Relaxed structures from a DFT study of these cases:
- a 2-atom Ag cluster on TiN(111), with a full layer of O in the places of the next N
- a single Ag adatom on TiN(111), with a full layer of O in the places of the next N
- a 3-atom Ag cluster on TiN(111), with a full layer of O in the places of the next N
- a 4-atom Ag cluster on TiN(111), with a full layer of O in the places of the next N
- a 5-atom Ag cluster on TiN(111), with a full layer of O in the places of the next N
- a 6-atom Ag cluster on TiN(111), with a full layer of O in the places of the next N

They can include metastable forms and reference structures, such as a clean host or a free molecule. Learned potentials proposed many of the starting structures, and made any amorphous part.

A slab (Ag3N36O24Ti48), relaxed in RPBE with the first 48 atoms held:
111
Lattice="10.3475 0 0 -5.1737 8.9612 0 0 0 27.7" pbc="T T F"
O 1.725 0 2
O 6.898 0 2
O -0.862 1.494 2
O 4.311 1.494 2
O 1.725 2.987 2
O 6.898 2.987 2
O -0.862 4.481 2
O 4.311 4.481 2
O -3.449 5.974 2
O 1.725 5.974 2
O -0.862 7.468 2
O 4.311 7.468 2
Ti 3.449 0 2.95
Ti 8.623 0 2.95
Ti 0.862 1.494 2.95
Ti 6.036 1.494 2.95
Ti -1.725 2.987 2.95
Ti 3.449 2.987 2.95
Ti 0.862 4.481 2.95
Ti 6.036 4.481 2.95
Ti -1.725 5.974 2.95
Ti 3.449 5.974 2.95
Ti -4.312 7.468 2.95
Ti 0.862 7.468 2.95
N 0 0 4.17
N 5.174 0 4.17
N 2.587 1.494 4.17
N 7.761 1.494 4.17
N 0 2.987 4.17
N 5.174 2.987 4.17
N -2.587 4.481 4.17
N 2.587 4.481 4.17
N 0 5.974 4.17
N 5.174 5.974 4.17
N -2.587 7.468 4.17
N 2.587 7.468 4.17
Ti 1.725 0 5.389
Ti 6.898 0 5.389
Ti -0.862 1.494 5.389
Ti 4.311 1.494 5.389
Ti 1.725 2.987 5.389
Ti 6.898 2.987 5.389
Ti -0.862 4.481 5.389
Ti 4.311 4.481 5.389
Ti -3.449 5.974 5.389
Ti 1.725 5.974 5.389
Ti -0.862 7.468 5.389
Ti 4.311 7.468 5.389
N 8.625 0.002 6.643
N 0.861 1.491 6.641
N 6.039 1.493 6.64
N -1.723 2.989 6.643
N 3.447 2.983 6.636
N 0.861 4.483 6.64
N 6.036 4.481 6.637
N -1.724 5.977 6.643
N 3.449 5.974 6.637
N 0.863 7.47 6.643
N 6.035 7.466 6.641
N -1.726 8.959 6.641
Ti 5.17 0.005 7.874
Ti 2.586 1.492 7.874
Ti 7.762 1.496 7.877
Ti 0.006 2.986 7.874
Ti 5.171 2.987 7.868
Ti 2.589 4.478 7.867
Ti 7.757 4.484 7.871
Ti 0.002 5.977 7.876
Ti 5.172 5.971 7.875
Ti -2.592 7.47 7.887
Ti 2.591 7.465 7.871
Ti -5.168 8.957 7.887
N 1.725 0.001 9.143
N 4.318 1.486 9.126
N 9.484 1.494 9.139
N 1.716 2.988 9.126
N 6.904 2.981 9.129
N -0.865 4.48 9.136
N 4.315 4.487 9.113
N -3.446 5.979 9.136
N 1.717 5.976 9.129
N -0.86 7.466 9.138
N 4.314 7.472 9.136
N 1.726 8.959 9.137
Ti 3.453 2.995 10.301
Ti 6.044 4.477 10.338
Ti 3.442 5.978 10.34
Ti 0.864 1.483 10.378
Ti 6.03 1.502 10.399
Ti -1.714 2.99 10.403
Ti 0.875 4.479 10.394
Ti -1.728 5.975 10.403
Ti 0.858 7.478 10.405
Ti 6.036 7.464 10.39
Ti -1.735 8.958 10.373
Ti 3.452 8.958 10.404
O 5.177 0.008 11.368
O 2.598 1.513 11.432
O 7.76 1.496 11.361
O 0.005 2.994 11.367
O 5.172 2.988 11.363
O -2.586 4.479 11.361
O 2.589 4.48 11.363
O 5.156 5.944 11.43
O 0.003 5.975 11.361
O -2.587 7.463 11.373
O 2.585 7.467 11.361
O 5.17 8.959 11.373
Ag 4.571 4.893 13.536
Ag 3.17 2.445 13.559
Ag 3.893 3.675 15.841

A slab (Ag3N36O24Ti48), relaxed in PBEsol with the first 48 atoms held:
111
Lattice="10.3475 0 0 -5.1737 8.9612 0 0 0 27.7" pbc="T T F"
O 1.725 0 2
O 6.898 0 2
O -0.862 1.494 2
O 4.311 1.494 2
O 1.725 2.987 2
O 6.898 2.987 2
O -0.862 4.481 2
O 4.311 4.481 2
O -3.449 5.974 2
O 1.725 5.974 2
O -0.862 7.468 2
O 4.311 7.468 2
Ti 3.449 0 2.95
Ti 8.623 0 2.95
Ti 0.862 1.494 2.95
Ti 6.036 1.494 2.95
Ti -1.725 2.987 2.95
Ti 3.449 2.987 2.95
Ti 0.862 4.481 2.95
Ti 6.036 4.481 2.95
Ti -1.725 5.974 2.95
Ti 3.449 5.974 2.95
Ti -4.312 7.468 2.95
Ti 0.862 7.468 2.95
N 0 0 4.17
N 5.174 0 4.17
N 2.587 1.494 4.17
N 7.761 1.494 4.17
N 0 2.987 4.17
N 5.174 2.987 4.17
N -2.587 4.481 4.17
N 2.587 4.481 4.17
N 0 5.974 4.17
N 5.174 5.974 4.17
N -2.587 7.468 4.17
N 2.587 7.468 4.17
Ti 1.725 0 5.389
Ti 6.898 0 5.389
Ti -0.862 1.494 5.389
Ti 4.311 1.494 5.389
Ti 1.725 2.987 5.389
Ti 6.898 2.987 5.389
Ti -0.862 4.481 5.389
Ti 4.311 4.481 5.389
Ti -3.449 5.974 5.389
Ti 1.725 5.974 5.389
Ti -0.862 7.468 5.389
Ti 4.311 7.468 5.389
N 8.626 0 6.597
N 0.861 1.491 6.597
N 6.04 1.492 6.59
N -1.722 2.987 6.595
N 3.445 2.985 6.59
N 0.859 4.48 6.596
N 6.036 4.485 6.59
N -1.723 5.977 6.596
N 3.448 5.976 6.595
N -4.313 7.471 6.597
N 0.864 7.465 6.596
N -1.726 8.959 6.595
Ti 0 0 7.817
Ti 5.175 0 7.792
Ti 2.585 1.491 7.799
Ti 7.764 1.494 7.799
Ti 0.001 2.983 7.806
Ti 5.174 2.987 7.776
Ti -2.587 4.481 7.791
Ti 2.586 4.48 7.791
Ti 0 5.974 7.8
Ti 5.172 5.977 7.799
Ti -2.591 7.469 7.806
Ti 2.59 7.471 7.806
N 1.723 0.002 9.039
N 4.305 1.485 9.005
N 9.485 1.492 9.039
N 1.714 2.987 9.024
N 6.909 2.986 9.005
N -0.862 4.484 9.029
N 4.307 4.49 9.005
N -3.444 5.983 9.024
N 1.722 5.973 9.029
N -0.86 7.466 9.029
N 4.314 7.468 9.039
N 1.73 8.952 9.024
Ti 6.033 1.483 10.184
Ti -1.713 2.985 10.248
Ti 3.441 2.996 10.184
Ti 6.048 4.485 10.185
Ti 3.445 5.985 10.249
Ti -1.732 8.952 10.248
Ti 8.627 0.005 10.261
Ti 0.865 1.488 10.261
Ti 0.872 4.481 10.266
Ti -1.729 5.966 10.266
Ti 0.858 7.476 10.266
Ti 6.03 7.468 10.261
O 5.174 2.988 11.123
O 5.176 0.012 11.2
O 0.002 2.993 11.203
O 2.596 4.474 11.199
O 7.75 4.477 11.199
O 0 5.974 11.194
O -2.583 7.463 11.202
O 2.581 7.466 11.203
O -5.173 8.96 11.213
O 2.619 1.506 11.257
O 7.734 1.514 11.257
O 5.169 5.94 11.255
Ag 3.824 2.22 13.326
Ag 6.49 2.184 13.327
Ag 5.188 4.51 13.339

A slab (Ag3N36O24Ti48), relaxed in RPBE with the first 48 atoms held:
111
Lattice="10.3475 0 0 -5.1737 8.9612 0 0 0 27.7" pbc="T T F"
O 1.725 0 2
O 6.898 0 2
O -0.862 1.494 2
O 4.311 1.494 2
O 1.725 2.987 2
O 6.898 2.987 2
O -0.862 4.481 2
O 4.311 4.481 2
O -3.449 5.974 2
O 1.725 5.974 2
O -0.862 7.468 2
O 4.311 7.468 2
Ti 3.449 0 2.95
Ti 8.623 0 2.95
Ti 0.862 1.494 2.95
Ti 6.036 1.494 2.95
Ti -1.725 2.987 2.95
Ti 3.449 2.987 2.95
Ti 0.862 4.481 2.95
Ti 6.036 4.481 2.95
Ti -1.725 5.974 2.95
Ti 3.449 5.974 2.95
Ti -4.312 7.468 2.95
Ti 0.862 7.468 2.95
N 0 0 4.17
N 5.174 0 4.17
N 2.587 1.494 4.17
N 7.761 1.494 4.17
N 0 2.987 4.17
N 5.174 2.987 4.17
N -2.587 4.481 4.17
N 2.587 4.481 4.17
N 0 5.974 4.17
N 5.174 5.974 4.17
N -2.587 7.468 4.17
N 2.587 7.468 4.17
Ti 1.725 0 5.389
Ti 6.898 0 5.389
Ti -0.862 1.494 5.389
Ti 4.311 1.494 5.389
Ti 1.725 2.987 5.389
Ti 6.898 2.987 5.389
Ti -0.862 4.481 5.389
Ti 4.311 4.481 5.389
Ti -3.449 5.974 5.389
Ti 1.725 5.974 5.389
Ti -0.862 7.468 5.389
Ti 4.311 7.468 5.389
N 3.452 0.002 6.643
N 0.865 1.494 6.64
N 6.035 1.491 6.641
N 3.451 2.989 6.643
N 8.621 2.984 6.636
N 0.862 4.481 6.638
N 6.035 4.483 6.64
N -1.724 5.974 6.637
N 3.45 5.978 6.643
N -4.311 7.47 6.643
N 0.861 7.466 6.642
N 3.447 8.959 6.641
Ti 10.343 0.005 7.875
Ti 2.587 1.496 7.876
Ti 7.759 1.491 7.874
Ti -0.003 2.987 7.868
Ti 5.18 2.986 7.875
Ti -2.586 4.479 7.868
Ti 2.582 4.485 7.87
Ti -0.002 5.971 7.875
Ti 5.175 5.976 7.876
Ti -2.581 7.466 7.87
Ti 2.582 7.471 7.888
Ti 0.005 8.959 7.888
N 6.899 0.001 9.144
N -0.856 1.486 9.126
N 4.31 1.494 9.139
N 1.73 2.982 9.129
N 6.889 2.989 9.126
N -0.859 4.487 9.113
N 4.309 4.481 9.136
N 1.727 5.979 9.137
N 6.891 5.976 9.129
N -0.86 7.473 9.137
N 4.313 7.467 9.139
N -3.448 8.96 9.136
Ti -1.72 2.995 10.299
Ti 0.872 4.477 10.341
Ti -1.732 5.981 10.341
Ti 0.856 1.504 10.4
Ti 6.038 1.485 10.378
Ti 3.46 2.99 10.398
Ti 6.048 4.48 10.399
Ti 3.446 5.976 10.406
Ti -4.315 7.478 10.398
Ti 0.861 7.466 10.391
Ti -1.722 8.959 10.405
Ti 3.44 8.959 10.378
O 0.004 0.009 11.367
O 2.585 1.496 11.361
O 7.772 1.514 11.434
O -0.002 2.988 11.364
O 5.179 2.995 11.367
O -2.585 4.479 11.364
O 2.587 4.48 11.361
O -0.018 5.943 11.432
O 5.176 5.974 11.361
O -2.588 7.467 11.361
O 2.588 7.463 11.374
O -0.004 8.96 11.374
Ag 8.329 2.483 13.555
Ag -0.607 4.927 13.552
Ag -1.329 3.715 15.851

A slab (Ag3N36O24Ti48), relaxed in PBEsol with the first 48 atoms held:
111
Lattice="10.3475 0 0 -5.1737 8.9612 0 0 0 27.7" pbc="T T F"
O 1.725 0 2
O 6.898 0 2
O -0.862 1.494 2
O 4.311 1.494 2
O 1.725 2.987 2
O 6.898 2.987 2
O -0.862 4.481 2
O 4.311 4.481 2
O -3.449 5.974 2
O 1.725 5.974 2
O -0.862 7.468 2
O 4.311 7.468 2
Ti 3.449 0 2.95
Ti 8.623 0 2.95
Ti 0.862 1.494 2.95
Ti 6.036 1.494 2.95
Ti -1.725 2.987 2.95
Ti 3.449 2.987 2.95
Ti 0.862 4.481 2.95
Ti 6.036 4.481 2.95
Ti -1.725 5.974 2.95
Ti 3.449 5.974 2.95
Ti -4.312 7.468 2.95
Ti 0.862 7.468 2.95
N 0 0 4.17
N 5.174 0 4.17
N 2.587 1.494 4.17
N 7.761 1.494 4.17
N 0 2.987 4.17
N 5.174 2.987 4.17
N -2.587 4.481 4.17
N 2.587 4.481 4.17
N 0 5.974 4.17
N 5.174 5.974 4.17
N -2.587 7.468 4.17
N 2.587 7.468 4.17
Ti 1.725 0 5.389
Ti 6.898 0 5.389
Ti -0.862 1.494 5.389
Ti 4.311 1.494 5.389
Ti 1.725 2.987 5.389
Ti 6.898 2.987 5.389
Ti -0.862 4.481 5.389
Ti 4.311 4.481 5.389
Ti -3.449 5.974 5.389
Ti 1.725 5.974 5.389
Ti -0.862 7.468 5.389
Ti 4.311 7.468 5.389
N 3.452 0.002 6.597
N 0.865 1.494 6.594
N 6.035 1.49 6.596
N 3.451 2.989 6.597
N 8.621 2.983 6.59
N 0.862 4.481 6.591
N 6.035 4.482 6.594
N -1.724 5.974 6.591
N 3.45 5.978 6.597
N -4.311 7.47 6.597
N 0.861 7.466 6.596
N 3.447 8.959 6.596
Ti 10.343 0.005 7.798
Ti 2.587 1.495 7.798
Ti 7.759 1.491 7.799
Ti -0.002 2.987 7.792
Ti 5.181 2.986 7.798
Ti -2.586 4.479 7.792
Ti 2.583 4.484 7.792
Ti -0.003 5.97 7.801
Ti 5.175 5.976 7.798
Ti -2.582 7.466 7.792
Ti 2.581 7.47 7.81
Ti 0.005 8.958 7.81
N 6.899 0.001 9.037
N -0.856 1.486 9.019
N 4.31 1.494 9.03
N 1.73 2.981 9.021
N 6.888 2.989 9.02
N -0.859 4.487 9.007
N 4.309 4.481 9.028
N 1.727 5.979 9.029
N 6.89 5.976 9.021
N -0.86 7.472 9.029
N 4.313 7.467 9.03
N -3.448 8.96 9.028
Ti 6.035 1.485 10.242
Ti -1.72 2.997 10.16
Ti 0.876 4.475 10.205
Ti -1.736 5.984 10.205
Ti 3.442 8.956 10.242
Ti 0.857 1.502 10.264
Ti 3.46 2.989 10.261
Ti 6.046 4.48 10.263
Ti 3.447 5.975 10.267
Ti -4.315 7.478 10.261
Ti 0.863 7.469 10.254
Ti -1.722 8.96 10.267
O 0.004 0.008 11.197
O 2.585 1.495 11.19
O 0.002 2.986 11.196
O 5.179 2.994 11.197
O 2.588 4.48 11.191
O 7.759 4.482 11.196
O 5.176 5.974 11.19
O -2.588 7.468 11.191
O 2.588 7.462 11.203
O -0.006 8.96 11.203
O 7.769 1.507 11.268
O -0.016 5.946 11.263
Ag 8.364 2.528 13.177
Ag -0.637 4.87 13.163
Ag -1.302 3.704 15.398

A slab (Ag4N36O24Ti48), relaxed in r2SCAN+rVV10 with the first 48 atoms held:
112
Lattice="10.3475 0 0 -5.1737 8.9612 0 0 0 27.7" pbc="T T F"
O 1.725 0 2
O 6.898 0 2
O -0.862 1.494 2
O 4.311 1.494 2
O 1.725 2.987 2
O 6.898 2.987 2
O -0.862 4.481 2
O 4.311 4.481 2
O -3.449 5.974 2
O 1.725 5.974 2
O -0.862 7.468 2
O 4.311 7.468 2
Ti 3.449 0 2.95
Ti 8.623 0 2.95
Ti 0.862 1.494 2.95
Ti 6.036 1.494 2.95
Ti -1.725 2.987 2.95
Ti 3.449 2.987 2.95
Ti 0.862 4.481 2.95
Ti 6.036 4.481 2.95
Ti -1.725 5.974 2.95
Ti 3.449 5.974 2.95
Ti -4.312 7.468 2.95
Ti 0.862 7.468 2.95
N 0 0 4.17
N 5.174 0 4.17
N 2.587 1.494 4.17
N 7.761 1.494 4.17
N 0 2.987 4.17
N 5.174 2.987 4.17
N -2.587 4.481 4.17
N 2.587 4.481 4.17
N 0 5.974 4.17
N 5.174 5.974 4.17
N -2.587 7.468 4.17
N 2.587 7.468 4.17
Ti 1.725 0 5.389
Ti 6.898 0 5.389
Ti -0.862 1.494 5.389
Ti 4.311 1.494 5.389
Ti 1.725 2.987 5.389
Ti 6.898 2.987 5.389
Ti -0.862 4.481 5.389
Ti 4.311 4.481 5.389
Ti -3.449 5.974 5.389
Ti 1.725 5.974 5.389
Ti -0.862 7.468 5.389
Ti 4.311 7.468 5.389
N 3.45 0 6.608
N 8.62 0 6.605
N 0.863 1.497 6.604
N 6.034 1.497 6.61
N -1.726 2.991 6.611
N 3.45 2.989 6.612
N 0.862 4.481 6.615
N 6.035 4.48 6.615
N -1.723 5.971 6.612
N 3.448 5.97 6.611
N 0.861 7.464 6.61
N 6.037 7.464 6.604
Ti 5.177 0 7.819
Ti 10.346 -0.001 7.81
Ti 2.586 1.496 7.82
Ti 7.759 1.497 7.817
Ti -0.002 2.982 7.829
Ti 5.173 2.985 7.838
Ti -2.588 4.482 7.84
Ti 2.587 4.479 7.839
Ti -0.001 5.976 7.837
Ti 5.172 5.978 7.83
Ti -2.587 7.464 7.821
Ti 2.586 7.463 7.817
N 1.732 0.001 9.032
N 6.886 0 9.05
N -0.867 1.509 9.041
N 4.306 7.453 9.041
N 4.314 1.504 9.059
N 1.73 2.997 9.067
N 6.895 2.99 9.073
N -0.861 4.48 9.077
N 4.313 4.481 9.078
N -3.444 5.964 9.067
N 1.721 5.971 9.072
N -0.86 7.457 9.058
Ti 3.476 0.001 10.226
Ti 8.637 0.001 10.183
Ti 0.868 1.496 10.228
Ti -4.305 7.467 10.22
Ti 6.033 1.501 10.298
Ti 3.444 2.988 10.317
Ti 8.615 2.99 10.303
Ti 0.851 4.473 10.316
Ti 6.025 4.49 10.314
Ti -1.731 5.974 10.316
Ti 3.441 5.972 10.298
Ti 0.858 7.462 10.294
O 0.003 0.002 11.197
O 5.184 0 11.26
O 2.583 1.467 11.282
O 7.756 1.473 11.285
O -0.008 2.948 11.298
O 5.171 2.983 11.257
O -2.588 4.483 11.258
O 2.585 4.478 11.257
O -0.002 5.978 11.256
O 5.164 6.016 11.306
O -2.59 7.493 11.282
O 2.582 7.487 11.284
Ag -2.924 8.94 13.185
Ag 2.838 8.939 13.188
Ag 5.132 7.518 13.412
Ag -0.043 1.357 13.496

A slab (Ag4N36O24Ti48), relaxed in r2SCAN+rVV10 with the first 48 atoms held:
112
Lattice="10.3475 0 0 -5.1737 8.9612 0 0 0 27.7" pbc="T T F"
O 1.725 0 2
O 6.898 0 2
O -0.862 1.494 2
O 4.311 1.494 2
O 1.725 2.987 2
O 6.898 2.987 2
O -0.862 4.481 2
O 4.311 4.481 2
O -3.449 5.974 2
O 1.725 5.974 2
O -0.862 7.468 2
O 4.311 7.468 2
Ti 3.449 0 2.95
Ti 8.623 0 2.95
Ti 0.862 1.494 2.95
Ti 6.036 1.494 2.95
Ti -1.725 2.987 2.95
Ti 3.449 2.987 2.95
Ti 0.862 4.481 2.95
Ti 6.036 4.481 2.95
Ti -1.725 5.974 2.95
Ti 3.449 5.974 2.95
Ti -4.312 7.468 2.95
Ti 0.862 7.468 2.95
N 0 0 4.17
N 5.174 0 4.17
N 2.587 1.494 4.17
N 7.761 1.494 4.17
N 0 2.987 4.17
N 5.174 2.987 4.17
N -2.587 4.481 4.17
N 2.587 4.481 4.17
N 0 5.974 4.17
N 5.174 5.974 4.17
N -2.587 7.468 4.17
N 2.587 7.468 4.17
Ti 1.725 0 5.389
Ti 6.898 0 5.389
Ti -0.862 1.494 5.389
Ti 4.311 1.494 5.389
Ti 1.725 2.987 5.389
Ti 6.898 2.987 5.389
Ti -0.862 4.481 5.389
Ti 4.311 4.481 5.389
Ti -3.449 5.974 5.389
Ti 1.725 5.974 5.389
Ti -0.862 7.468 5.389
Ti 4.311 7.468 5.389
N 3.446 -0.001 6.613
N 0.867 1.493 6.61
N 6.031 1.496 6.603
N -1.72 2.99 6.603
N 3.448 2.991 6.614
N 0.866 4.48 6.613
N 6.034 4.485 6.61
N -1.724 5.977 6.613
N 3.447 5.972 6.614
N -4.309 7.465 6.613
N 0.86 7.464 6.61
N 3.449 8.956 6.603
Ti 5.175 0.003 7.818
Ti 10.344 -0.001 7.818
Ti 2.589 1.498 7.838
Ti 7.761 1.494 7.802
Ti 0.002 2.984 7.824
Ti 5.175 2.99 7.825
Ti -2.585 4.478 7.818
Ti 0.002 5.969 7.838
Ti 5.168 5.974 7.838
Ti -2.587 7.467 7.836
Ti 2.583 7.467 7.824
Ti 2.587 4.481 7.851
N -0.848 1.496 9.034
N 6.889 2.998 9.034
N 1.72 8.948 9.034
N 4.297 1.492 9.061
N 1.724 2.991 9.077
N -0.856 4.494 9.06
N 4.308 4.479 9.077
N -3.445 5.979 9.071
N 1.728 5.973 9.077
N -0.869 7.469 9.071
N 4.32 7.456 9.061
N -3.447 8.955 9.071
Ti 8.641 0.003 10.189
Ti 6.029 1.477 10.189
Ti 8.611 3.002 10.188
Ti 3.468 0 10.325
Ti 0.884 1.49 10.278
Ti 3.45 2.994 10.307
Ti 0.868 4.477 10.307
Ti 6.029 4.502 10.277
Ti -1.735 5.959 10.325
Ti 3.443 5.971 10.307
Ti -4.32 7.485 10.325
Ti 0.848 7.451 10.278
O 7.761 1.494 11.212
O 5.197 0.012 11.264
O 10.325 0.015 11.264
O 2.592 1.488 11.258
O -0.028 2.96 11.318
O 5.212 2.977 11.318
O 2.587 4.481 11.267
O 7.759 4.455 11.264
O -0.008 5.973 11.258
O 5.176 5.983 11.258
O -2.587 7.468 11.253
O 2.577 7.507 11.318
Ag -1.136 2.258 13.169
Ag 6.372 2.372 13.169
Ag 2.518 8.817 13.169
Ag 7.759 1.495 15.285

A slab (Ag4N36O24Ti48), relaxed in r2SCAN+rVV10 with the first 48 atoms held:
112
Lattice="10.3475 0 0 -5.1737 8.9612 0 0 0 27.7" pbc="T T F"
O 1.725 0 2
O 6.898 0 2
O -0.862 1.494 2
O 4.311 1.494 2
O 1.725 2.987 2
O 6.898 2.987 2
O -0.862 4.481 2
O 4.311 4.481 2
O -3.449 5.974 2
O 1.725 5.974 2
O -0.862 7.468 2
O 4.311 7.468 2
Ti 3.449 0 2.95
Ti 8.623 0 2.95
Ti 0.862 1.494 2.95
Ti 6.036 1.494 2.95
Ti -1.725 2.987 2.95
Ti 3.449 2.987 2.95
Ti 0.862 4.481 2.95
Ti 6.036 4.481 2.95
Ti -1.725 5.974 2.95
Ti 3.449 5.974 2.95
Ti -4.312 7.468 2.95
Ti 0.862 7.468 2.95
N 0 0 4.17
N 5.174 0 4.17
N 2.587 1.494 4.17
N 7.761 1.494 4.17
N 0 2.987 4.17
N 5.174 2.987 4.17
N -2.587 4.481 4.17
N 2.587 4.481 4.17
N 0 5.974 4.17
N 5.174 5.974 4.17
N -2.587 7.468 4.17
N 2.587 7.468 4.17
Ti 1.725 0 5.389
Ti 6.898 0 5.389
Ti -0.862 1.494 5.389
Ti 4.311 1.494 5.389
Ti 1.725 2.987 5.389
Ti 6.898 2.987 5.389
Ti -0.862 4.481 5.389
Ti 4.311 4.481 5.389
Ti -3.449 5.974 5.389
Ti 1.725 5.974 5.389
Ti -0.862 7.468 5.389
Ti 4.311 7.468 5.389
N 3.454 0.003 6.604
N 8.622 0.004 6.613
N 0.861 1.498 6.611
N 6.04 1.494 6.614
N 3.45 2.991 6.613
N 8.621 2.985 6.614
N 0.865 4.479 6.613
N 6.033 4.477 6.611
N -1.724 5.969 6.604
N 3.446 5.973 6.613
N 0.867 7.467 6.611
N 6.031 7.471 6.604
Ti 0.001 0.003 7.825
Ti 2.591 1.491 7.819
Ti -0.005 2.99 7.841
Ti 5.176 2.984 7.842
Ti 2.586 4.481 7.84
Ti 7.757 4.481 7.824
Ti -0.004 5.973 7.819
Ti 5.176 5.978 7.819
Ti -2.586 7.469 7.801
Ti 2.591 7.473 7.841
Ti 0.001 8.959 7.825
Ti 7.761 1.494 7.855
N 1.717 0.009 9.034
N 6.895 5.963 9.034
N -0.85 7.471 9.034
N 6.899 0.005 9.077
N 4.317 1.506 9.063
N 9.481 1.492 9.077
N 1.729 2.993 9.071
N 6.902 2.985 9.077
N -0.854 4.47 9.062
N 4.304 4.482 9.071
N 1.727 5.967 9.071
N 4.298 7.467 9.063
Ti 3.44 0.018 10.197
Ti -1.705 5.974 10.194
Ti 6.026 7.451 10.195
Ti 8.626 0.008 10.313
Ti 0.851 1.521 10.27
Ti 6.041 1.488 10.308
Ti 3.437 2.971 10.326
Ti 8.615 2.986 10.31
Ti 0.856 4.501 10.331
Ti 6.019 4.458 10.274
Ti 3.471 5.972 10.323
Ti 0.891 7.466 10.271
O -2.587 7.468 11.213
O 2.58 1.463 11.269
O 7.761 1.494 11.269
O 0.002 2.996 11.258
O 5.166 2.985 11.258
O -2.602 4.522 11.315
O 2.586 4.48 11.256
O -0.023 5.994 11.268
O 5.204 5.983 11.269
O 2.593 7.463 11.258
O -0.029 8.927 11.315
O -5.132 8.954 11.315
Ag -2.844 5.846 13.158
Ag -1.054 8.065 13.16
Ag -3.869 8.505 13.159
Ag -2.589 7.471 15.276

A slab (Ag4N36O24Ti48), relaxed in RPBE with the first 48 atoms held:
112
Lattice="10.3475 0 0 -5.1737 8.9612 0 0 0 27.7" pbc="T T F"
O 1.725 0 2
O 6.898 0 2
O -0.862 1.494 2
O 4.311 1.494 2
O 1.725 2.987 2
O 6.898 2.987 2
O -0.862 4.481 2
O 4.311 4.481 2
O -3.449 5.974 2
O 1.725 5.974 2
O -0.862 7.468 2
O 4.311 7.468 2
Ti 3.449 0 2.95
Ti 8.623 0 2.95
Ti 0.862 1.494 2.95
Ti 6.036 1.494 2.95
Ti -1.725 2.987 2.95
Ti 3.449 2.987 2.95
Ti 0.862 4.481 2.95
Ti 6.036 4.481 2.95
Ti -1.725 5.974 2.95
Ti 3.449 5.974 2.95
Ti -4.312 7.468 2.95
Ti 0.862 7.468 2.95
N 0 0 4.17
N 5.174 0 4.17
N 2.587 1.494 4.17
N 7.761 1.494 4.17
N 0 2.987 4.17
N 5.174 2.987 4.17
N -2.587 4.481 4.17
N 2.587 4.481 4.17
N 0 5.974 4.17
N 5.174 5.974 4.17
N -2.587 7.468 4.17
N 2.587 7.468 4.17
Ti 1.725 0 5.389
Ti 6.898 0 5.389
Ti -0.862 1.494 5.389
Ti 4.311 1.494 5.389
Ti 1.725 2.987 5.389
Ti 6.898 2.987 5.389
Ti -0.862 4.481 5.389
Ti 4.311 4.481 5.389
Ti -3.449 5.974 5.389
Ti 1.725 5.974 5.389
Ti -0.862 7.468 5.389
Ti 4.311 7.468 5.389
N 8.623 0.002 6.64
N 0.861 1.493 6.642
N 6.034 1.494 6.641
N -1.726 2.989 6.643
N 3.447 2.986 6.642
N 0.861 4.481 6.644
N 6.035 4.481 6.641
N -1.722 5.974 6.641
N 3.45 5.975 6.64
N -4.309 7.468 6.638
N 0.865 7.468 6.641
N -1.724 8.96 6.642
Ti 2.585 1.49 7.873
Ti 7.757 1.494 7.877
Ti -0.001 2.985 7.876
Ti 5.172 2.987 7.877
Ti -2.588 4.487 7.878
Ti 2.59 4.484 7.876
Ti 0.003 5.981 7.884
Ti 5.175 5.98 7.878
Ti -2.587 7.464 7.877
Ti 2.591 7.466 7.874
Ti 0.002 8.959 7.876
Ti 5.173 8.955 7.879
N 1.726 0.008 9.128
N 6.894 0.002 9.134
N -0.86 1.501 9.133
N 4.314 1.498 9.134
N 1.725 2.988 9.139
N 6.904 2.98 9.134
N -0.861 4.479 9.139
N 4.308 4.474 9.129
N -3.444 5.973 9.13
N 1.717 5.972 9.134
N -0.864 7.467 9.134
N 4.307 7.467 9.125
Ti 8.632 0.003 10.345
Ti 6.039 4.472 10.343
Ti 3.44 5.972 10.336
Ti 6.033 7.471 10.329
Ti 3.456 0 10.357
Ti 0.858 1.485 10.399
Ti 6.033 1.494 10.407
Ti 3.442 2.987 10.404
Ti 8.613 2.989 10.408
Ti 0.859 4.488 10.404
Ti -1.727 5.972 10.383
Ti 0.858 7.471 10.376
O 5.176 0.003 11.374
O 2.584 1.49 11.373
O 7.759 1.49 11.372
O 0 2.987 11.364
O 5.17 2.986 11.371
O -2.589 4.483 11.372
O 2.588 4.48 11.37
O 0.002 5.977 11.372
O 5.171 5.955 11.403
O -2.586 7.479 11.428
O 2.589 7.476 11.422
O -5.171 8.958 11.368
Ag 5.206 6.035 13.696
Ag 3.039 7.801 13.777
Ag -3.015 7.85 13.773
Ag 5.188 7.979 15.567
